Relaxed structures: R3m GeTe(11-20) on Fm-3m Cs2SnCl6(110)

3 cells of GeTe(11-20) on 1 of Cs2SnCl6(110), with [1-102] along [1-10]; the film is strained by +0.6% and −4.3% in the plane and +1.3% along its normal. The learned potential PET-MAD placed the film on the substrate, for up to three pairs of terminations. DFT then relaxed up to 6 Å on each side of the interface, with the rest of the substrate held and the rest of the film rigid, and the same atoms of each slab alone.

The interface (30 Cl, 10 Cs, 33 Ge, 5 Sn and 33 Te atoms), relaxed in r2SCAN+rVV10:
111
Lattice="7.2744 0 0 0 10.2876 0 0 0 56" pbc="T T F"
Cl 5.512 0.003 7.064
Cl 1.758 10.284 7.065
Sn 7.272 10.285 8.726
Cl 0.001 2.454 8.791
Cs 3.639 2.467 8.828
Cs 3.639 7.818 8.818
Cl 7.268 7.829 8.785
Cl 1.714 10.283 10.516
Cl 5.558 10.285 10.515
Cl 1.918 5.147 10.673
Cl 5.355 5.141 10.671
Cs 0.002 2.559 12.416
Cl 3.631 2.695 12.426
Sn 3.638 5.145 12.431
Cl 3.639 7.597 12.427
Cs 0.002 7.729 12.415
Cl 1.904 5.144 14.162
Cl 5.371 5.144 14.162
Cl 1.734 0 14.332
Cl 5.541 0 14.332
Sn 0 0 16.066
Cl 0 2.452 16.066
Cs 3.637 2.572 16.066
Cs 3.637 7.716 16.066
Cl 0 7.836 16.066
Cl 1.734 0 17.799
Cl 5.541 0 17.799
Cl 1.904 5.144 17.97
Cl 5.371 5.144 17.97
Cs 0 2.571 19.693
Cl 3.635 2.696 19.709
Sn 3.636 5.144 19.705
Cl 3.635 7.593 19.707
Cs 7.271 7.717 19.693
Cl 5.531 0.006 21.531
Cl 1.908 5.145 21.456
Cl 5.358 5.145 21.459
Cl 1.731 10.282 21.549
Sn 7.257 0.001 23.295
Cs 3.633 2.497 23.32
Cl 7.273 2.463 23.269
Cs 3.606 7.799 23.314
Cl 7.243 7.826 23.273
Cl 5.496 0.024 24.971
Cl 1.706 10.281 25.006
Te 5.961 3.898 27.732
Te 1.132 7.351 27.728
Te 3.58 0.492 27.872
Ge 1.378 2.019 27.998
Ge 3.793 5.453 28.022
Ge 6.206 8.881 27.999
Ge 0.071 5.594 29.607
Ge 4.93 2.171 29.682
Ge 2.481 8.988 29.679
Te 7.194 0.452 29.842
Te 2.337 3.882 29.846
Te 4.764 7.297 29.868
Te 3.597 0.511 32.022
Te 6.037 3.954 32.04
Te 1.164 7.363 32.01
Ge 1.455 2.16 32.138
Ge 3.888 5.593 32.137
Ge 6.308 9.022 32.131
Te 7.222 0.51 34.103
Ge 5.055 2.333 34.1
Te 2.372 3.939 34.103
Ge 0.205 5.763 34.1
Te 4.797 7.369 34.103
Ge 2.63 9.192 34.1
Te 3.585 0.51 36.218
Ge 1.418 2.333 36.215
Te 6.01 3.939 36.218
Ge 3.843 5.763 36.215
Te 1.16 7.369 36.218
Ge 6.268 9.192 36.215
Te 7.222 0.51 38.334
Ge 5.055 2.333 38.331
Te 2.372 3.939 38.334
Ge 0.205 5.763 38.331
Te 4.797 7.369 38.334
Ge 2.63 9.192 38.331
Te 3.585 0.51 40.449
Ge 1.418 2.333 40.447
Te 6.01 3.939 40.449
Ge 3.843 5.763 40.447
Te 1.16 7.369 40.449
Ge 6.268 9.192 40.447
Te 7.222 0.51 42.565
Ge 5.055 2.333 42.562
Te 2.372 3.939 42.565
Ge 0.205 5.763 42.562
Te 4.797 7.369 42.565
Ge 2.63 9.192 42.562
Ge 1.432 2.178 44.536
Ge 3.857 5.607 44.536
Ge 6.282 9.036 44.536
Te 3.592 0.526 44.625
Te 6.016 3.955 44.625
Te 1.167 7.384 44.625
Te 7.19 0.486 46.805
Te 2.341 3.915 46.805
Te 4.766 7.344 46.805
Ge 4.916 2.201 47.026
Ge 0.066 5.631 47.026
Ge 2.491 9.06 47.026
Ge 1.344 2.081 48.647
Ge 3.769 5.51 48.647
Ge 6.194 8.939 48.647
Te 3.554 0.518 48.923
Te 5.978 3.947 48.923
Te 1.129 7.377 48.923

The strained slab of R3m GeTe(11-20) alone (33 Ge and 33 Te atoms), relaxed in r2SCAN+rVV10:
66
Lattice="7.2744 0 0 0 10.2876 0 0 0 34.56" pbc="T T F"
Te 3.527 0.48 6.709
Te 5.952 3.91 6.711
Te 1.102 7.339 6.708
Ge 1.341 2.025 6.973
Ge 3.765 5.455 6.972
Ge 6.19 8.883 6.971
Ge 4.891 2.153 8.592
Ge 0.042 5.584 8.592
Ge 2.466 9.012 8.592
Te 7.166 0.448 8.811
Te 2.317 3.878 8.811
Te 4.742 7.307 8.811
Te 3.578 0.495 10.971
Te 6.003 3.924 10.97
Te 1.153 7.353 10.971
Ge 1.438 2.142 11.087
Ge 3.863 5.572 11.087
Ge 6.287 9.001 11.087
Ge 5.04 2.308 13.05
Ge 0.191 5.737 13.05
Ge 2.615 9.166 13.05
Te 7.207 0.485 13.052
Te 2.358 3.914 13.052
Te 4.782 7.343 13.052
Te 3.57 0.485 15.168
Ge 1.403 2.308 15.165
Te 5.995 3.914 15.168
Ge 3.828 5.737 15.165
Te 1.145 7.343 15.168
Ge 6.253 9.166 15.165
Te 7.207 0.485 17.283
Ge 5.04 2.308 17.281
Te 2.358 3.914 17.283
Ge 0.191 5.737 17.281
Te 4.782 7.343 17.283
Ge 2.615 9.166 17.281
Te 3.57 0.485 19.399
Ge 1.403 2.308 19.396
Te 5.995 3.914 19.399
Ge 3.828 5.737 19.396
Te 1.145 7.343 19.399
Ge 6.253 9.166 19.396
Te 7.207 0.485 21.514
Ge 5.04 2.308 21.512
Te 2.358 3.914 21.514
Ge 0.191 5.737 21.512
Te 4.782 7.343 21.514
Ge 2.615 9.166 21.512
Ge 1.418 2.152 23.486
Ge 3.842 5.581 23.486
Ge 6.267 9.011 23.486
Te 3.577 0.5 23.575
Te 6.002 3.929 23.575
Te 1.152 7.359 23.575
Te 7.176 0.46 25.755
Te 2.326 3.889 25.755
Te 4.751 7.319 25.755
Ge 4.901 2.176 25.976
Ge 0.051 5.605 25.976
Ge 2.476 9.034 25.976
Ge 1.329 2.055 27.597
Ge 3.754 5.484 27.597
Ge 6.179 8.914 27.597
Te 3.539 0.493 27.872
Te 5.964 3.922 27.872
Te 1.114 7.351 27.872
